Relaxed structures from a DFT study of MoF6 adsorbed on Mo(110) precovered with 3.6 C2H5 per nm²

They can include metastable forms and reference structures, such as a clean host or a free molecule. Learned potentials proposed many of the starting structures, and made any amorphous part.

A slab (C8F6H20Mo65), relaxed in rev-vdW-DF2 with the first 32 atoms held:
99
Lattice="10.9074 0 0 -3.6358 10.2836 0 0 0 25" pbc="T T F"
Mo 0 0 6
Mo 2.727 0 6
Mo 5.454 0 6
Mo 8.181 0 6
Mo -0.909 2.571 6
Mo 1.818 2.571 6
Mo 4.545 2.571 6
Mo 7.272 2.571 6
Mo -1.818 5.142 6
Mo 0.909 5.142 6
Mo 3.636 5.142 6
Mo 6.363 5.142 6
Mo -2.727 7.713 6
Mo 0 7.713 6
Mo 2.727 7.713 6
Mo 5.454 7.713 6
Mo 0.909 1.285 8.226
Mo 3.636 1.285 8.226
Mo 6.363 1.285 8.226
Mo 9.089 1.285 8.226
Mo 0 3.856 8.226
Mo 2.727 3.856 8.226
Mo 5.454 3.856 8.226
Mo 8.181 3.856 8.226
Mo -0.909 6.427 8.226
Mo 1.818 6.427 8.226
Mo 4.545 6.427 8.226
Mo 7.272 6.427 8.226
Mo -1.818 8.998 8.226
Mo 0.909 8.998 8.226
Mo 3.636 8.998 8.226
Mo 6.363 8.998 8.226
Mo 5.443 0.021 10.448
Mo 0.919 5.12 10.438
Mo -0.002 7.701 10.431
Mo 2.736 7.72 10.433
Mo 8.185 0.018 10.453
Mo 10.895 0.001 10.469
Mo 1.849 2.545 10.495
Mo 4.523 2.591 10.522
Mo 7.282 2.574 10.5
Mo 9.986 2.566 10.459
Mo 6.37 5.145 10.483
Mo 9.081 5.134 10.458
Mo 3.635 5.154 10.459
Mo 5.449 7.704 10.464
Mo 8.175 7.721 10.469
Mo -0.921 10.264 10.465
Mo 6.392 1.226 12.586
Mo 0.869 1.358 12.586
Mo 5.364 3.845 12.625
Mo 0.013 3.912 12.553
Mo 1.895 6.443 12.554
Mo 7.251 6.435 12.613
Mo -0.803 6.46 12.573
Mo 0.863 8.978 12.551
Mo 3.55 8.998 12.584
Mo 6.375 9 12.608
Mo 9.089 1.245 12.733
Mo 8.278 3.979 12.693
Mo 4.559 6.462 12.697
Mo -1.815 8.918 12.659
Mo 3.583 1.187 12.753
Mo 2.778 3.876 12.81
F 5.877 2.538 14.317
F 2.062 1.372 14.394
C 3.29 7.361 14.361
C -0.547 8.106 14.367
H 8.181 1.628 14.542
C 9.939 0.214 14.562
H 9.264 3.662 14.579
C 7.519 5.07 14.559
H 5.114 6.081 14.649
H 2.28 6.926 14.634
H -0.449 7.012 14.641
H 0.46 8.54 14.645
H 3.187 8.461 14.625
H -2.464 9.241 14.591
H 6.247 9.381 14.738
H 7.52 6.179 14.763
F 2.351 4.257 14.886
H -0.013 0.547 14.991
F 4.321 0.766 14.962
Mo 3.72 2.702 14.998
H 6.578 4.68 14.969
C 8.779 0.913 15.236
C 4.357 6.718 15.23
C -1.618 8.779 15.208
C 8.689 4.4 15.253
H 7.997 0.237 15.605
H -1.432 5.094 15.582
H 4.976 7.462 15.749
H -2.155 8.064 15.849
H -1.227 9.621 15.793
H 3.947 5.985 15.934
H 9.116 1.585 16.038
F 4.826 3.89 16.001
H 8.354 3.776 16.095
F 2.67 2.338 16.556

A slab (C8F6H20Mo65, net moment 1.9 μB), relaxed in rev-vdW-DF2 with the first 32 atoms held:
99
Lattice="10.9074 0 0 -3.6358 10.2836 0 0 0 25" pbc="T T F"
Mo 0 0 6
Mo 2.727 0 6
Mo 5.454 0 6
Mo 8.181 0 6
Mo -0.909 2.571 6
Mo 1.818 2.571 6
Mo 4.545 2.571 6
Mo 7.272 2.571 6
Mo -1.818 5.142 6
Mo 0.909 5.142 6
Mo 3.636 5.142 6
Mo 6.363 5.142 6
Mo -2.727 7.713 6
Mo 0 7.713 6
Mo 2.727 7.713 6
Mo 5.454 7.713 6
Mo 0.909 1.285 8.226
Mo 3.636 1.285 8.226
Mo 6.363 1.285 8.226
Mo 9.089 1.285 8.226
Mo 0 3.856 8.226
Mo 2.727 3.856 8.226
Mo 5.454 3.856 8.226
Mo 8.181 3.856 8.226
Mo -0.909 6.427 8.226
Mo 1.818 6.427 8.226
Mo 4.545 6.427 8.226
Mo 7.272 6.427 8.226
Mo -1.818 8.998 8.226
Mo 0.909 8.998 8.226
Mo 3.636 8.998 8.226
Mo 6.363 8.998 8.226
Mo 3.635 5.129 10.445
Mo -0.005 0.014 10.458
Mo 8.195 0.018 10.453
Mo 1.812 2.563 10.489
Mo 4.528 2.572 10.472
Mo 7.26 2.579 10.461
Mo 9.987 2.561 10.459
Mo -1.806 5.149 10.47
Mo 0.923 5.124 10.464
Mo 6.372 5.153 10.463
Mo 0.015 7.701 10.483
Mo 2.726 7.712 10.457
Mo 5.458 7.718 10.456
Mo 8.176 7.718 10.473
Mo -0.902 10.267 10.465
Mo 1.789 10.277 10.454
Mo 0.896 1.258 12.55
Mo 6.354 1.324 12.576
Mo 8.136 3.803 12.581
Mo -0.949 6.435 12.591
Mo 1.896 6.448 12.622
Mo 4.615 6.44 12.582
Mo 6.324 8.947 12.614
Mo -1.838 8.967 12.57
Mo 3.583 9.007 12.571
Mo 3.679 1.274 12.684
Mo 9.082 1.252 12.689
Mo -0.001 3.871 12.685
Mo 2.742 3.897 12.652
Mo 5.413 3.888 12.665
Mo 7.282 6.405 12.72
Mo 0.906 9.003 12.704
C 7.83 2.079 14.379
C 0.111 5.452 14.425
C 6.035 7.238 14.417
C 2.198 8.287 14.427
H 9.661 0.769 14.632
H 6.781 1.75 14.645
H 0.058 3.173 14.599
H 7.823 5.872 14.642
H 0.224 9.394 14.596
H 7.826 3.168 14.678
H -0.656 6.221 14.736
H 4.994 6.875 14.679
H 6.026 8.332 14.702
H 3.198 8.775 14.659
F 3.532 1.471 14.795
F 5.404 3.802 14.792
F 2.764 3.987 14.798
H 1.09 5.856 14.755
H 2.359 7.234 14.762
C 8.819 1.291 15.226
C -0.127 4.155 15.188
C 1.098 8.967 15.225
C 7.059 6.487 15.257
H -1.158 4.082 15.558
H 8.33 0.465 15.761
H 1.444 9.845 15.786
H 9.371 1.915 15.942
H 6.587 5.723 15.889
H 7.685 7.165 15.852
H 0.581 8.264 15.895
H 0.587 4.02 16.014
Mo 3.986 3.026 16.093
F 5.351 1.911 16.778
F 2.492 2.516 17.145
F 4.25 4.602 17.117

A slab (C8F6H20Mo65), relaxed in rev-vdW-DF2 with the first 32 atoms held:
99
Lattice="10.9074 0 0 -3.6358 10.2836 0 0 0 25" pbc="T T F"
Mo 0 0 6
Mo 2.727 0 6
Mo 5.454 0 6
Mo 8.181 0 6
Mo -0.909 2.571 6
Mo 1.818 2.571 6
Mo 4.545 2.571 6
Mo 7.272 2.571 6
Mo -1.818 5.142 6
Mo 0.909 5.142 6
Mo 3.636 5.142 6
Mo 6.363 5.142 6
Mo -2.727 7.713 6
Mo 0 7.713 6
Mo 2.727 7.713 6
Mo 5.454 7.713 6
Mo 0.909 1.285 8.226
Mo 3.636 1.285 8.226
Mo 6.363 1.285 8.226
Mo 9.089 1.285 8.226
Mo 0 3.856 8.226
Mo 2.727 3.856 8.226
Mo 5.454 3.856 8.226
Mo 8.181 3.856 8.226
Mo -0.909 6.427 8.226
Mo 1.818 6.427 8.226
Mo 4.545 6.427 8.226
Mo 7.272 6.427 8.226
Mo -1.818 8.998 8.226
Mo 0.909 8.998 8.226
Mo 3.636 8.998 8.226
Mo 6.363 8.998 8.226
Mo 6.351 5.138 10.424
Mo -2.723 7.705 10.446
Mo 0.005 7.724 10.427
Mo 2.737 7.717 10.445
Mo -0.918 10.266 10.441
Mo 5.441 0.006 10.466
Mo 8.168 0.038 10.46
Mo 10.902 0 10.48
Mo 7.264 2.549 10.496
Mo -0.909 2.572 10.472
Mo 1.815 2.558 10.495
Mo 4.543 2.571 10.513
Mo -1.812 5.128 10.455
Mo 0.914 5.124 10.477
Mo 3.629 5.154 10.47
Mo 5.442 7.718 10.466
Mo 3.613 1.191 12.649
Mo 0.872 1.348 12.573
Mo 5.415 3.893 12.624
Mo 8.209 3.96 12.559
Mo -0.831 6.378 12.6
Mo 1.822 6.507 12.592
Mo 7.259 6.462 12.565
Mo 0.855 9.008 12.561
Mo 3.589 8.992 12.596
Mo 6.317 9.024 12.564
Mo -0.017 3.855 12.718
Mo 4.558 6.449 12.67
Mo -1.84 8.878 12.654
Mo 9.054 1.24 12.758
Mo 6.411 1.267 12.76
Mo 2.787 3.882 12.762
F 2.203 1.092 14.322
C 7.58 8.107 14.327
F 5.699 2.699 14.351
C -1.245 4.773 14.391
C 3.338 7.348 14.373
H 10.023 0.645 14.504
H 8.601 4.484 14.649
H 5.181 6.046 14.598
H 7.417 7.006 14.586
H 3.277 8.447 14.646
H -1.186 8.855 14.627
C 7.918 1.425 14.744
H 0.458 3.312 14.655
H -1.201 5.873 14.66
H 2.323 6.947 14.675
H 6.627 8.581 14.69
F 2.548 4.455 14.769
H 7.009 0.872 15.056
H 7.814 2.446 15.135
Mo 3.593 2.649 15.089
C -0.249 4.009 15.241
C 4.42 6.677 15.202
C -2.17 8.637 15.179
C 9.155 0.74 15.272
H 5.332 9.993 15.602
F 4.354 1.018 15.749
H 5.047 7.406 15.734
H -2.421 9.578 15.686
H 0.442 4.66 15.786
H -0.734 3.308 15.932
H 4.027 5.923 15.893
H -1.835 7.896 15.921
H 9.644 1.304 16.08
F 4.621 3.796 16.195
F 2.148 2.525 16.322

A slab (C8F6H20Mo65), relaxed in rev-vdW-DF2 with the first 32 atoms held:
99
Lattice="10.9074 0 0 -3.6358 10.2836 0 0 0 25" pbc="T T F"
Mo 0 0 6
Mo 2.727 0 6
Mo 5.454 0 6
Mo 8.181 0 6
Mo -0.909 2.571 6
Mo 1.818 2.571 6
Mo 4.545 2.571 6
Mo 7.272 2.571 6
Mo -1.818 5.142 6
Mo 0.909 5.142 6
Mo 3.636 5.142 6
Mo 6.363 5.142 6
Mo -2.727 7.713 6
Mo 0 7.713 6
Mo 2.727 7.713 6
Mo 5.454 7.713 6
Mo 0.909 1.285 8.226
Mo 3.636 1.285 8.226
Mo 6.363 1.285 8.226
Mo 9.089 1.285 8.226
Mo 0 3.856 8.226
Mo 2.727 3.856 8.226
Mo 5.454 3.856 8.226
Mo 8.181 3.856 8.226
Mo -0.909 6.427 8.226
Mo 1.818 6.427 8.226
Mo 4.545 6.427 8.226
Mo 7.272 6.427 8.226
Mo -1.818 8.998 8.226
Mo 0.909 8.998 8.226
Mo 3.636 8.998 8.226
Mo 6.363 8.998 8.226
Mo -0.912 2.578 10.436
Mo 0.912 5.121 10.44
Mo 0 7.703 10.436
Mo 2.739 7.725 10.448
Mo 5.441 0.018 10.46
Mo 8.174 0.013 10.454
Mo 10.891 0 10.469
Mo 1.846 2.546 10.492
Mo 4.527 2.596 10.514
Mo 7.285 2.561 10.491
Mo 9.083 5.136 10.453
Mo 3.636 5.153 10.461
Mo 6.371 5.153 10.483
Mo -2.726 7.717 10.461
Mo 5.449 7.716 10.494
Mo -0.921 10.265 10.465
Mo 6.368 1.268 12.595
Mo 0.877 1.38 12.577
Mo 5.364 3.849 12.628
Mo -0.009 3.917 12.566
Mo 8.253 3.957 12.639
Mo 1.881 6.446 12.553
Mo 7.262 6.409 12.626
Mo -0.809 6.465 12.58
Mo 0.874 8.982 12.56
Mo 6.4 8.996 12.587
Mo 9.121 1.303 12.716
Mo 4.545 6.449 12.693
Mo -1.844 8.945 12.657
Mo 3.559 9.053 12.661
Mo 3.587 1.194 12.758
Mo 2.768 3.872 12.807
F 5.848 2.534 14.319
F 2.002 1.363 14.395
C 3.22 7.238 14.384
C -0.589 8.138 14.375
C 5.351 9.992 14.436
H 8.998 2.007 14.572
C 7.666 5.022 14.595
H 5.119 6.053 14.644
H 2.248 6.717 14.647
H -2.492 9.336 14.592
H 7.419 6.141 14.655
H -0.494 7.052 14.661
H 3.003 8.301 14.683
H 0.415 8.574 14.656
H 6.15 9.256 14.744
H 4.395 9.549 14.783
F 2.314 4.257 14.881
F 4.273 0.763 14.964
Mo 3.673 2.696 15.002
H 6.748 4.556 14.992
C 9.178 1.027 15.181
C 4.338 6.659 15.232
C -1.668 8.816 15.208
H -1.133 5.108 15.29
H 10.186 1.149 15.598
C 8.774 4.806 15.642
H 4.921 7.438 15.741
H -2.232 8.095 15.816
H -1.268 9.632 15.823
H 8.841 3.743 15.916
H 3.982 5.91 15.948
H 8.419 1.16 15.968
F 4.79 3.862 16.009
F 2.608 2.333 16.549
H 8.558 5.354 16.577

A slab (C8H20Mo64), relaxed in rev-vdW-DF2 with the first 32 atoms held:
92
Lattice="10.9074 0 0 -3.6358 10.2836 0 0 0 25" pbc="T T F"
Mo 0 0 6
Mo 2.727 0 6
Mo 5.454 0 6
Mo 8.181 0 6
Mo -0.909 2.571 6
Mo 1.818 2.571 6
Mo 4.545 2.571 6
Mo 7.272 2.571 6
Mo -1.818 5.142 6
Mo 0.909 5.142 6
Mo 3.636 5.142 6
Mo 6.363 5.142 6
Mo -2.727 7.713 6
Mo 0 7.713 6
Mo 2.727 7.713 6
Mo 5.454 7.713 6
Mo 0.909 1.285 8.226
Mo 3.636 1.285 8.226
Mo 6.363 1.285 8.226
Mo 9.089 1.285 8.226
Mo 0 3.856 8.226
Mo 2.727 3.856 8.226
Mo 5.454 3.856 8.226
Mo 8.181 3.856 8.226
Mo -0.909 6.427 8.226
Mo 1.818 6.427 8.226
Mo 4.545 6.427 8.226
Mo 7.272 6.427 8.226
Mo -1.818 8.998 8.226
Mo 0.909 8.998 8.226
Mo 3.636 8.998 8.226
Mo 6.363 8.998 8.226
Mo 5.468 0.019 10.443
Mo 0.895 5.123 10.443
Mo 2.727 -0.001 10.477
Mo 8.193 0.01 10.463
Mo 1.834 2.575 10.455
Mo 4.528 2.567 10.454
Mo 7.272 2.579 10.478
Mo 9.998 2.563 10.478
Mo 3.635 5.142 10.477
Mo 6.363 5.143 10.464
Mo 9.077 5.132 10.463
Mo -2.719 7.726 10.464
Mo -0.004 7.707 10.455
Mo 2.731 7.719 10.455
Mo 5.446 7.699 10.464
Mo -3.636 10.282 10.464
Mo 6.333 1.245 12.575
Mo 0.907 1.265 12.611
Mo 3.608 1.303 12.618
Mo 2.754 3.838 12.618
Mo 0.029 3.897 12.575
Mo 5.456 3.876 12.611
Mo -0.837 6.447 12.604
Mo 1.876 6.386 12.604
Mo 7.228 6.448 12.605
Mo 0.851 9.039 12.604
Mo 3.564 8.979 12.604
Mo 6.405 8.977 12.605
Mo 9.052 1.253 12.677
Mo 8.218 3.889 12.677
Mo 4.498 6.473 12.705
Mo -1.772 8.952 12.706
C 10.221 0.369 14.38
C 7.047 4.774 14.379
C 3.257 7.345 14.392
C -0.528 8.082 14.392
H 8.291 1.484 14.644
H 8.977 3.662 14.648
H 6.969 5.881 14.625
H 2.211 6.963 14.624
H 0.518 8.464 14.625
H 6.659 9.544 14.626
H 0.314 0.795 14.686
H 6.046 4.344 14.683
H -0.46 6.978 14.655
H 3.19 8.449 14.655
H 4.91 5.93 14.788
H -2.206 9.471 14.781
C 9.131 0.986 15.244
C 8.136 4.159 15.246
C 4.237 6.65 15.332
C -1.51 8.776 15.329
H 8.59 0.225 15.825
H 8.674 4.922 15.828
H 4.902 7.364 15.84
H 9.519 1.772 15.908
H 7.747 3.373 15.909
H -2.157 8.06 15.857
H -1.002 9.44 16.046
H 3.724 6.009 16.067
